Relaxed structures from a DFT study of these cases:
- bis(ethylbenzene)molybdenum adsorbed on a full inhibitor layer of butylphosphonic acid (bound by BuPO3H2 → PC4H10O3* + ½ H2; 5.6 per nm²) on bare TiN(100)
- the reaction Mo(PhEt)2 → C16H19Mo* + H* (by C-H scission, on the surface's metal atoms; Mo(PhEt)2 = bis(ethylbenzene)molybdenum) at a full inhibitor layer of butylphosphonic acid (bound by BuPO3H2 → PC4H10O3* + ½ H2; 5.6 per nm²) on bare TiN(100)
- the reaction [C4H10O3P]* + Mo(PhEt)2 → [C4H10O3P]Mo(PhEt)* + PhEt (Mo(PhEt)2 = bis(ethylbenzene)molybdenum) at a full inhibitor layer of butylphosphonic acid (bound by BuPO3H2 → PC4H10O3* + ½ H2; 5.6 per nm²) on bare TiN(100)
- the reaction Mo(PhEt)2 → Mo(PhEt)* + PhEt* (Mo(PhEt)2 = bis(ethylbenzene)molybdenum) at a full inhibitor layer of butylphosphonic acid (bound by BuPO3H2 → PC4H10O3* + ½ H2; 5.6 per nm²) on bare TiN(100)
- bis(ethylbenzene)molybdenum adsorbed on a full inhibitor layer of butylphosphonic acid (bound by BuPO3H2 → PC4H10O3* + ½ H2; 5.6 per nm²), less one molecule per cell, on bare TiN(100)
- the reaction Mo(PhEt)2 → C16H19Mo* + H* (by C-H scission, on the surface's metal atoms; Mo(PhEt)2 = bis(ethylbenzene)molybdenum) at a full inhibitor layer of butylphosphonic acid (bound by BuPO3H2 → PC4H10O3* + ½ H2; 5.6 per nm²), less one molecule per cell, on bare TiN(100)
- the reaction [C4H10O3P]* + Mo(PhEt)2 → [C4H10O3P]Mo(PhEt)* + PhEt (Mo(PhEt)2 = bis(ethylbenzene)molybdenum) at a full inhibitor layer of butylphosphonic acid (bound by BuPO3H2 → PC4H10O3* + ½ H2; 5.6 per nm²), less one molecule per cell, on bare TiN(100)
- the reaction Mo(PhEt)2 → Mo(PhEt)* + PhEt* (Mo(PhEt)2 = bis(ethylbenzene)molybdenum) at a full inhibitor layer of butylphosphonic acid (bound by BuPO3H2 → PC4H10O3* + ½ H2; 5.6 per nm²), less one molecule per cell, on bare TiN(100)

They can include metastable forms and reference structures, such as a clean host or a free molecule. Learned potentials proposed many of the starting structures, and made any amorphous part.

A slab (C56H120MoN80O30P10Ti80), relaxed in r2SCAN+rVV10 with the first 80 atoms held:
377
Lattice="13.3585 0 0 0 13.3585 0 0 0 35" pbc="T T F"
N 0 0 6
N 6.679 0 6
Ti 4.676 0.668 6
Ti 11.355 0.668 6
N 2.672 1.336 6
N 9.351 1.336 6
Ti 0.668 2.004 6
Ti 7.347 2.004 6
N 5.343 2.672 6
N 12.023 2.672 6
Ti 3.34 3.34 6
Ti 10.019 3.34 6
N 1.336 4.008 6
N 8.015 4.008 6
Ti 6.011 4.676 6
Ti 12.691 4.676 6
N 4.008 5.343 6
N 10.687 5.343 6
Ti 2.004 6.011 6
Ti 8.683 6.011 6
N 0 6.679 6
N 6.679 6.679 6
Ti 4.676 7.347 6
Ti 11.355 7.347 6
N 2.672 8.015 6
N 9.351 8.015 6
Ti 0.668 8.683 6
Ti 7.347 8.683 6
N 5.343 9.351 6
N 12.023 9.351 6
Ti 3.34 10.019 6
Ti 10.019 10.019 6
N 1.336 10.687 6
N 8.015 10.687 6
Ti 6.011 11.355 6
Ti 12.691 11.355 6
N 4.008 12.023 6
N 10.687 12.023 6
Ti 2.004 12.691 6
Ti 8.683 12.691 6
Ti 0 0 8.112
Ti 6.679 0 8.112
N 4.676 0.668 8.112
N 11.355 0.668 8.112
Ti 2.672 1.336 8.112
Ti 9.351 1.336 8.112
N 0.668 2.004 8.112
N 7.347 2.004 8.112
Ti 5.343 2.672 8.112
Ti 12.023 2.672 8.112
N 3.34 3.34 8.112
N 10.019 3.34 8.112
Ti 1.336 4.008 8.112
Ti 8.015 4.008 8.112
N 6.011 4.676 8.112
N 12.691 4.676 8.112
Ti 4.008 5.343 8.112
Ti 10.687 5.343 8.112
N 2.004 6.011 8.112
N 8.683 6.011 8.112
Ti 0 6.679 8.112
Ti 6.679 6.679 8.112
N 4.676 7.347 8.112
N 11.355 7.347 8.112
Ti 2.672 8.015 8.112
Ti 9.351 8.015 8.112
N 0.668 8.683 8.112
N 7.347 8.683 8.112
Ti 5.343 9.351 8.112
Ti 12.023 9.351 8.112
N 3.34 10.019 8.112
N 10.019 10.019 8.112
Ti 1.336 10.687 8.112
Ti 8.015 10.687 8.112
N 6.011 11.355 8.112
N 12.691 11.355 8.112
Ti 4.008 12.023 8.112
Ti 10.687 12.023 8.112
N 2.004 12.691 8.112
N 8.683 12.691 8.112
Ti 4.675 0.671 10.228
Ti 11.356 0.666 10.221
Ti 0.667 2.007 10.228
Ti 7.349 2.001 10.222
Ti 3.341 3.337 10.222
Ti 10.019 3.343 10.228
Ti 6.011 4.679 10.228
Ti 12.692 4.673 10.222
Ti 2.003 6.015 10.229
Ti 8.685 6.009 10.222
Ti 4.677 7.345 10.222
Ti 11.354 7.35 10.229
Ti 0.669 8.68 10.222
Ti 7.347 8.686 10.228
Ti 3.339 10.022 10.228
Ti 10.02 10.016 10.222
Ti 6.013 11.352 10.222
Ti 12.69 11.358 10.228
Ti 2.005 12.688 10.222
Ti 8.683 12.694 10.228
N 0.002 0.001 10.255
N 6.679 -0.001 10.254
N 2.671 1.335 10.255
N 9.353 1.337 10.256
N 5.345 2.673 10.255
N 12.022 2.671 10.255
N 1.338 4.009 10.256
N 8.015 4.007 10.255
N 4.007 5.343 10.255
N 10.689 5.345 10.256
N -0.001 6.679 10.256
N 6.681 6.681 10.256
N 2.674 8.016 10.256
N 9.35 8.014 10.255
N 5.343 9.35 10.255
N 12.025 9.352 10.256
N 1.335 10.686 10.255
N 8.017 10.688 10.256
N 4.01 12.024 10.255
N 10.686 12.022 10.254
N 4.669 0.685 12.304
N 11.361 0.652 12.284
N 0.661 2.02 12.304
N 7.354 1.987 12.284
N 3.346 3.324 12.284
N 10.012 3.356 12.305
N 6.005 4.692 12.305
N 12.697 4.659 12.285
N 1.997 6.028 12.305
N 8.689 5.994 12.284
N 4.682 7.331 12.284
N 11.348 7.363 12.306
N 0.674 8.667 12.285
N 7.341 8.699 12.305
N 3.333 10.035 12.305
N 10.025 10.002 12.284
N 6.018 11.338 12.284
N 12.684 11.371 12.304
N 2.01 12.674 12.284
N 8.676 12.707 12.304
Ti 0 0.003 12.358
Ti 6.685 0.001 12.373
Ti 2.677 1.337 12.373
Ti 9.351 1.339 12.359
Ti 5.343 2.674 12.358
Ti 12.028 2.672 12.375
Ti 1.336 4.01 12.359
Ti 8.021 4.008 12.374
Ti 4.012 5.344 12.375
Ti 10.687 5.346 12.36
Ti 0.005 6.68 12.376
Ti 6.678 6.681 12.358
Ti 2.672 8.018 12.359
Ti 9.356 8.015 12.374
Ti 5.349 9.352 12.375
Ti 12.022 9.353 12.359
Ti 1.341 10.687 12.375
Ti 8.015 10.689 12.358
Ti 4.007 12.025 12.358
Ti 10.693 12.024 12.372
O 10.512 11.898 14.349
O 0.201 0.1 14.444
O 2.495 1.21 14.35
O 9.553 1.434 14.447
O 11.848 2.542 14.353
O 5.544 2.769 14.444
O 7.839 3.878 14.353
O 1.536 4.106 14.448
O 3.831 5.215 14.354
O 10.889 5.439 14.448
O 13.182 6.549 14.355
O 6.878 6.775 14.444
O 9.175 7.881 14.352
O 2.873 8.114 14.447
O 5.167 9.222 14.353
O 12.223 9.449 14.446
O 1.159 10.558 14.353
O 8.218 10.785 14.445
O 4.208 12.123 14.444
O 6.503 13.232 14.35
P 1.312 0.827 15.222
P 10.665 2.159 15.226
P 6.654 3.497 15.224
P 2.647 4.833 15.227
P 11.998 6.168 15.227
P 7.99 7.499 15.223
P 3.983 8.842 15.225
P 13.333 10.178 15.225
P 9.328 11.515 15.22
P 5.318 12.851 15.221
H 8.925 0.254 15.291
H 4.917 1.592 15.288
H 0.909 2.925 15.294
H 10.263 4.257 15.296
H 6.249 5.594 15.29
H 2.245 6.931 15.294
H 11.597 8.267 15.291
H 7.59 9.598 15.29
H 3.581 10.94 15.29
H 12.932 12.277 15.289
O 4.767 0.8 15.89
O 0.761 2.133 15.894
O 10.115 3.465 15.898
O 6.1 4.803 15.892
O 2.097 6.14 15.896
O 11.445 7.476 15.893
O 7.44 8.807 15.892
O 3.432 10.15 15.893
O 12.781 11.486 15.891
O 8.775 12.82 15.892
H 11.329 0.159 16.292
H 7.318 1.5 16.293
H 3.31 2.835 16.297
H 12.66 4.173 16.305
H 8.652 5.501 16.292
H 4.643 6.845 16.3
H 0.637 8.183 16.299
H 9.995 9.518 16.281
H 5.98 10.855 16.293
H 1.979 12.187 16.284
C 11.201 1.189 16.634
C 7.189 2.53 16.633
C 3.182 3.866 16.636
C 12.532 5.205 16.64
C 8.522 6.53 16.633
C 4.517 7.877 16.637
C 0.508 9.214 16.637
C 9.863 10.546 16.627
C 5.854 11.887 16.631
C 1.85 13.217 16.627
H 2.846 0.248 16.849
H 12.196 1.577 16.86
H 8.186 2.92 16.855
H 4.179 4.255 16.859
H 0.17 5.595 16.863
H 9.517 6.92 16.858
H 5.514 8.265 16.858
H 1.503 9.603 16.861
H 10.855 10.935 16.862
H 6.85 12.275 16.851
H 7.963 10.262 17.623
H 9.319 0.888 17.663
H 5.316 2.219 17.675
H 1.307 3.559 17.675
H 10.656 4.898 17.678
H 6.65 6.2 17.671
H 2.643 7.572 17.678
H 11.989 8.903 17.671
H 3.981 11.578 17.672
H 13.338 12.898 17.67
C 10.325 1.244 17.886
C 6.32 2.586 17.89
C 2.311 3.925 17.891
C 11.658 5.27 17.894
C 7.646 6.587 17.885
C 3.646 7.941 17.892
C 12.991 9.273 17.889
C 8.972 10.592 17.868
C 4.982 11.951 17.885
C 0.982 13.269 17.884
H 0.877 0.95 18.215
H 10.23 2.283 18.221
H 6.219 3.626 18.221
H 2.21 4.966 18.22
H 11.552 6.313 18.213
H 7.525 7.629 18.2
H 3.543 8.984 18.214
H 12.885 10.315 18.214
H 8.894 11.624 18.228
H 4.876 12.994 18.205
H 7.097 0.73 18.635
H 3.08 2.069 18.649
H 9.713 8.7 18.555
H 1.774 11.419 18.628
H 11.074 12.735 18.64
H 12.43 3.423 18.67
H 8.451 4.757 18.666
H 4.417 6.091 18.661
H 0.412 7.424 18.651
H 5.758 10.106 18.656
C 10.914 0.398 19.01
C 6.931 1.749 19.008
C 2.915 3.091 19.016
C 12.263 4.448 19.027
C 8.263 5.778 19.021
C 4.252 7.116 19.021
C 0.236 8.444 19.018
C 9.527 9.699 18.971
C 5.593 11.13 19.014
C 1.596 12.435 19.002
H 7.924 2.144 19.249
H 11.907 0.782 19.268
H 3.906 3.484 19.264
H 13.254 4.846 19.271
H 9.246 6.194 19.269
H 5.245 7.511 19.262
H 1.222 8.845 19.273
H 10.505 10.076 19.289
H 6.586 11.528 19.251
H 2.581 12.84 19.254
H 7.617 9.209 19.876
H 11.741 7.968 20.037
H 13.112 11.935 20.029
H 9.055 13.297 20.036
H 5.096 1.271 20.067
H 1.069 2.62 20.057
H 10.42 3.982 20.075
H 6.422 5.288 20.062
H 2.411 6.653 20.073
H 3.763 10.649 20.078
C 8.602 9.578 20.172
C 10.041 0.36 20.256
C 6.083 1.696 20.27
C 2.052 3.047 20.269
C 11.402 4.417 20.282
C 7.399 5.729 20.274
C 3.395 7.083 20.278
C 12.723 8.394 20.264
C 4.74 11.099 20.273
C 0.732 12.371 20.251
H 0.562 0.011 20.665
H 9.885 1.367 20.654
H 5.932 2.695 20.689
H 1.894 4.051 20.674
H 11.239 5.424 20.675
H 7.228 6.731 20.676
H 3.237 8.089 20.674
H 12.56 9.394 20.678
H 8.454 10.544 20.665
H 4.567 12.109 20.653
H 9.008 8.882 20.909
H 6.559 1.081 21.039
H 13.179 7.785 21.048
H 1.197 11.762 21.03
H 10.49 13.116 21.049
H 2.519 2.443 21.051
H 11.872 3.824 21.07
H 7.873 5.131 21.057
H 3.865 6.486 21.063
H 5.224 10.522 21.066
H 10.469 10.575 21.952
H 10.594 7.663 22.199
H 12.293 12.254 22.273
H 7.505 12.209 22.375
H 9.047 0.67 22.905
C 10.983 10.639 22.905
H 9.318 6.717 22.977
H 5.084 12.443 22.985
H 8.755 9.142 23.105
C 12.016 11.594 23.085
C 10.103 7.455 23.152
C 7.187 12.083 23.415
H 5.978 0.529 23.476
H 7.05 11.01 23.578
C 5.863 12.816 23.65
H 10.85 7.01 23.814
C 9.531 8.738 23.76
C 9.123 0.291 23.918
C 10.592 9.782 23.967
C 12.679 11.693 24.331
C 8.263 12.597 24.33
H 10.735 1.635 24.474
H 0.101 12.431 24.473
H 9.053 8.516 24.718
Mo 10.436 11.951 24.685
H 5.527 12.682 24.68
C 10.079 0.84 24.808
C 11.259 9.9 25.216
C 12.297 10.848 25.399
C 8.383 12.101 25.654
H 10.956 9.264 26.041
H 7.742 11.288 25.977
C 10.185 0.339 26.128
H 12.784 10.937 26.363
C 9.339 12.643 26.551
H 10.926 0.745 26.805
H 9.428 12.245 27.554

A slab (C56H120MoN80O30P10Ti80), relaxed in r2SCAN+rVV10 with the first 80 atoms held:
377
Lattice="13.3585 0 0 0 13.3585 0 0 0 35" pbc="T T F"
N 0 0 6
N 6.679 0 6
Ti 4.676 0.668 6
Ti 11.355 0.668 6
N 2.672 1.336 6
N 9.351 1.336 6
Ti 0.668 2.004 6
Ti 7.347 2.004 6
N 5.343 2.672 6
N 12.023 2.672 6
Ti 3.34 3.34 6
Ti 10.019 3.34 6
N 1.336 4.008 6
N 8.015 4.008 6
Ti 6.011 4.676 6
Ti 12.691 4.676 6
N 4.008 5.343 6
N 10.687 5.343 6
Ti 2.004 6.011 6
Ti 8.683 6.011 6
N 0 6.679 6
N 6.679 6.679 6
Ti 4.676 7.347 6
Ti 11.355 7.347 6
N 2.672 8.015 6
N 9.351 8.015 6
Ti 0.668 8.683 6
Ti 7.347 8.683 6
N 5.343 9.351 6
N 12.023 9.351 6
Ti 3.34 10.019 6
Ti 10.019 10.019 6
N 1.336 10.687 6
N 8.015 10.687 6
Ti 6.011 11.355 6
Ti 12.691 11.355 6
N 4.008 12.023 6
N 10.687 12.023 6
Ti 2.004 12.691 6
Ti 8.683 12.691 6
Ti 0 0 8.112
Ti 6.679 0 8.112
N 4.676 0.668 8.112
N 11.355 0.668 8.112
Ti 2.672 1.336 8.112
Ti 9.351 1.336 8.112
N 0.668 2.004 8.112
N 7.347 2.004 8.112
Ti 5.343 2.672 8.112
Ti 12.023 2.672 8.112
N 3.34 3.34 8.112
N 10.019 3.34 8.112
Ti 1.336 4.008 8.112
Ti 8.015 4.008 8.112
N 6.011 4.676 8.112
N 12.691 4.676 8.112
Ti 4.008 5.343 8.112
Ti 10.687 5.343 8.112
N 2.004 6.011 8.112
N 8.683 6.011 8.112
Ti 0 6.679 8.112
Ti 6.679 6.679 8.112
N 4.676 7.347 8.112
N 11.355 7.347 8.112
Ti 2.672 8.015 8.112
Ti 9.351 8.015 8.112
N 0.668 8.683 8.112
N 7.347 8.683 8.112
Ti 5.343 9.351 8.112
Ti 12.023 9.351 8.112
N 3.34 10.019 8.112
N 10.019 10.019 8.112
Ti 1.336 10.687 8.112
Ti 8.015 10.687 8.112
N 6.011 11.355 8.112
N 12.691 11.355 8.112
Ti 4.008 12.023 8.112
Ti 10.687 12.023 8.112
N 2.004 12.691 8.112
N 8.683 12.691 8.112
Ti 4.675 0.671 10.228
Ti 11.356 0.666 10.221
Ti 0.668 2.007 10.228
Ti 7.349 2.001 10.222
Ti 3.341 3.337 10.222
Ti 10.018 3.343 10.228
Ti 6.011 4.679 10.228
Ti 12.692 4.673 10.222
Ti 2.003 6.015 10.228
Ti 8.685 6.009 10.222
Ti 4.677 7.345 10.222
Ti 11.354 7.35 10.228
Ti 0.669 8.68 10.222
Ti 7.347 8.686 10.228
Ti 3.339 10.022 10.228
Ti 10.02 10.016 10.222
Ti 6.013 11.352 10.222
Ti 12.69 11.358 10.228
Ti 2.005 12.688 10.222
Ti 8.682 12.694 10.228
N 0.002 0.002 10.256
N 6.679 0 10.255
N 2.671 1.335 10.255
N 9.353 1.337 10.256
N 5.345 2.673 10.256
N 12.022 2.671 10.255
N 1.338 4.009 10.256
N 8.014 4.007 10.255
N 4.007 5.343 10.255
N 10.689 5.345 10.256
N -0.001 6.679 10.255
N 6.681 6.681 10.255
N 2.674 8.017 10.256
N 9.35 8.014 10.255
N 5.343 9.351 10.255
N 12.025 9.352 10.256
N 1.335 10.686 10.255
N 8.017 10.688 10.256
N 4.01 12.024 10.256
N 10.686 12.022 10.254
N 4.669 0.684 12.305
N 11.361 0.652 12.284
N 0.661 2.02 12.305
N 7.353 1.988 12.284
N 3.346 3.323 12.284
N 10.012 3.356 12.304
N 6.004 4.692 12.305
N 12.697 4.659 12.284
N 1.997 6.028 12.305
N 8.689 5.995 12.284
N 4.682 7.331 12.284
N 11.348 7.364 12.305
N 0.674 8.667 12.284
N 7.341 8.699 12.305
N 3.333 10.036 12.305
N 10.025 10.002 12.284
N 6.018 11.339 12.285
N 12.684 11.371 12.304
N 2.01 12.675 12.284
N 8.676 12.707 12.304
Ti 0 0.003 12.359
Ti 6.685 0.001 12.374
Ti 2.676 1.336 12.375
Ti 9.35 1.339 12.359
Ti 5.343 2.674 12.359
Ti 12.028 2.672 12.373
Ti 1.335 4.01 12.359
Ti 8.02 4.008 12.375
Ti 4.012 5.344 12.375
Ti 10.686 5.346 12.359
Ti 0.005 6.68 12.375
Ti 6.678 6.682 12.358
Ti 2.671 8.018 12.359
Ti 9.356 8.015 12.374
Ti 5.349 9.352 12.374
Ti 12.022 9.354 12.358
Ti 1.341 10.688 12.374
Ti 8.015 10.689 12.358
Ti 4.007 12.025 12.359
Ti 10.693 12.024 12.372
O 10.512 11.897 14.35
O 0.2 0.099 14.447
O 2.494 1.207 14.354
O 9.552 1.435 14.445
O 11.847 2.546 14.351
O 5.543 2.77 14.445
O 7.838 3.878 14.353
O 1.535 4.106 14.446
O 3.83 5.215 14.353
O 10.887 5.441 14.448
O 13.181 6.549 14.354
O 6.878 6.775 14.444
O 9.175 7.882 14.352
O 2.873 8.115 14.446
O 5.168 9.222 14.353
O 12.224 9.45 14.445
O 1.16 10.56 14.351
O 8.217 10.785 14.444
O 4.208 12.123 14.447
O 6.502 13.234 14.353
P 1.31 0.827 15.226
P 10.664 2.162 15.223
P 6.653 3.498 15.224
P 2.646 4.834 15.225
P 11.997 6.169 15.226
P 7.99 7.501 15.223
P 3.984 8.841 15.225
P 13.335 10.178 15.223
P 9.328 11.513 15.22
P 5.318 12.853 15.225
H 8.923 0.252 15.292
H 4.914 1.592 15.292
H 0.908 2.926 15.291
H 10.261 4.259 15.295
H 6.25 5.597 15.287
H 2.245 6.933 15.291
H 11.598 8.268 15.29
H 7.589 9.6 15.288
H 3.584 10.94 15.293
H 12.933 12.276 15.291
O 4.765 0.801 15.894
O 0.758 2.135 15.893
O 10.112 3.467 15.896
O 6.1 4.806 15.89
O 2.094 6.142 15.893
O 11.446 7.477 15.893
O 7.439 8.809 15.89
O 3.435 10.148 15.895
O 12.783 11.484 15.892
O 8.775 12.818 15.892
H 11.33 0.162 16.283
H 7.313 1.504 16.304
H 3.308 2.837 16.299
H 12.658 4.173 16.303
H 8.65 5.503 16.296
H 4.646 6.842 16.295
H 0.641 8.181 16.29
H 9.995 9.515 16.277
H 5.981 10.858 16.296
H 1.973 12.191 16.3
C 11.2 1.191 16.628
C 7.186 2.536 16.638
C 3.179 3.869 16.636
C 12.531 5.205 16.639
C 8.522 6.534 16.634
C 4.519 7.873 16.634
C 0.513 9.211 16.63
C 9.863 10.542 16.625
C 5.853 11.889 16.635
C 1.842 13.222 16.638
H 2.837 0.254 16.864
H 12.194 1.58 16.856
H 8.183 2.926 16.859
H 4.175 4.258 16.859
H 0.168 5.594 16.861
H 9.518 6.922 16.856
H 5.515 8.261 16.857
H 1.51 9.6 16.852
H 10.857 10.931 16.858
H 6.849 12.277 16.859
H 9.312 0.897 17.646
H 7.969 10.25 17.631
H 5.314 2.226 17.682
H 1.303 3.56 17.674
H 10.655 4.897 17.677
H 6.653 6.206 17.677
H 2.646 7.557 17.673
H 12 8.896 17.672
H 3.97 11.596 17.664
H 13.322 12.911 17.668
C 10.32 1.242 17.876
C 6.315 2.603 17.893
C 2.306 3.93 17.89
C 11.657 5.27 17.892
C 7.649 6.595 17.888
C 3.646 7.933 17.888
C 13.003 9.268 17.886
C 8.978 10.586 17.87
C 4.977 11.947 17.887
C 0.965 13.279 17.889
H 0.861 0.962 18.216
H 10.233 2.278 18.222
H 6.205 3.647 18.208
H 2.202 4.972 18.213
H 11.55 6.313 18.21
H 7.526 7.639 18.197
H 3.537 8.974 18.209
H 12.897 10.308 18.214
H 8.896 11.618 18.228
H 4.889 12.985 18.227
H 0.426 7.417 18.639
H 9.719 8.695 18.559
H 5.723 10.073 18.615
H 1.738 11.427 18.65
H 11.063 12.723 18.607
H 7.096 0.764 18.676
H 3.081 2.081 18.658
H 12.43 3.425 18.673
H 8.452 4.769 18.679
H 4.43 6.089 18.66
C 10.897 0.379 18.992
C 6.928 1.79 19.028
C 2.912 3.104 19.019
C 12.263 4.451 19.026
C 8.269 5.794 19.027
C 4.257 7.112 19.019
C 0.256 8.437 19.007
C 9.544 9.697 18.971
C 5.566 11.089 19.001
C 1.565 12.447 19.017
H 11.885 0.76 19.27
H 7.919 2.193 19.261
H 3.901 3.503 19.266
H 13.254 4.849 19.268
H 9.254 6.209 19.266
H 5.246 7.515 19.263
H 1.246 8.835 19.253
H 10.529 10.073 19.272
H 6.561 11.467 19.261
H 2.553 12.845 19.273
H 7.64 9.245 19.909
H 11.769 7.972 20.042
H 3.701 10.644 20.017
H 13.074 11.963 20.044
H 9.02 13.269 19.97
H 5.099 1.314 20.096
H 1.068 2.63 20.064
H 10.422 3.986 20.081
H 6.431 5.317 20.081
H 2.416 6.635 20.066
C 10.003 0.32 20.22
C 8.638 9.591 20.188
C 4.698 11.028 20.249
C 6.076 1.765 20.289
C 2.049 3.065 20.273
C 11.404 4.424 20.283
C 7.411 5.757 20.284
C 3.397 7.072 20.274
C 12.757 8.389 20.261
C 0.695 12.396 20.265
H 9.842 1.321 20.631
H 0.529 0.04 20.67
H 5.903 2.775 20.668
H 1.884 4.07 20.67
H 11.239 5.433 20.671
H 7.244 6.763 20.679
H 3.231 8.077 20.671
H 12.608 9.388 20.68
H 8.526 10.557 20.689
H 4.573 12.02 20.694
H 9.042 8.883 20.915
H 13.216 7.772 21.038
H 5.139 10.376 21.006
H 1.158 11.792 21.049
H 10.43 13.058 21.012
H 6.559 1.191 21.084
H 2.52 2.47 21.059
H 11.877 3.837 21.074
H 7.887 5.165 21.07
H 3.869 6.476 21.059
H 10.638 10.276 21.988
H 10.868 7.659 22.226
H 7.97 12.642 22.169
H 12.117 12.23 22.467
H 7.068 10.37 22.761
H 9.45 1.138 22.943
H 9.775 6.473 22.949
C 10.915 10.503 23.012
H 8.769 8.747 23.092
C 10.403 7.341 23.161
C 8.155 12.779 23.23
H 5.703 11.325 23.282
C 11.75 11.616 23.281
C 6.611 10.828 23.645
C 8.991 0.476 23.667
H 11.203 7.029 23.835
C 9.582 8.477 23.773
C 10.417 9.692 24.067
H 5.64 8.968 24.155
C 7.55 11.888 24.159
Mo 9.831 11.875 24.473
C 6.224 9.749 24.645
C 12.101 11.931 24.618
H 9.113 8.136 24.699
H 12.725 12.791 24.827
C 9.257 0.642 25.047
H 7.108 9.284 25.083
H 9.915 1.434 25.383
C 10.778 10.022 25.402
H 5.616 10.153 25.456
C 7.82 12.074 25.541
C 11.616 11.129 25.679
C 8.67 13.117 25.985
H 10.401 9.415 26.218
H 7.387 11.4 26.269
H 11.871 11.373 26.703
H 8.872 13.234 27.043
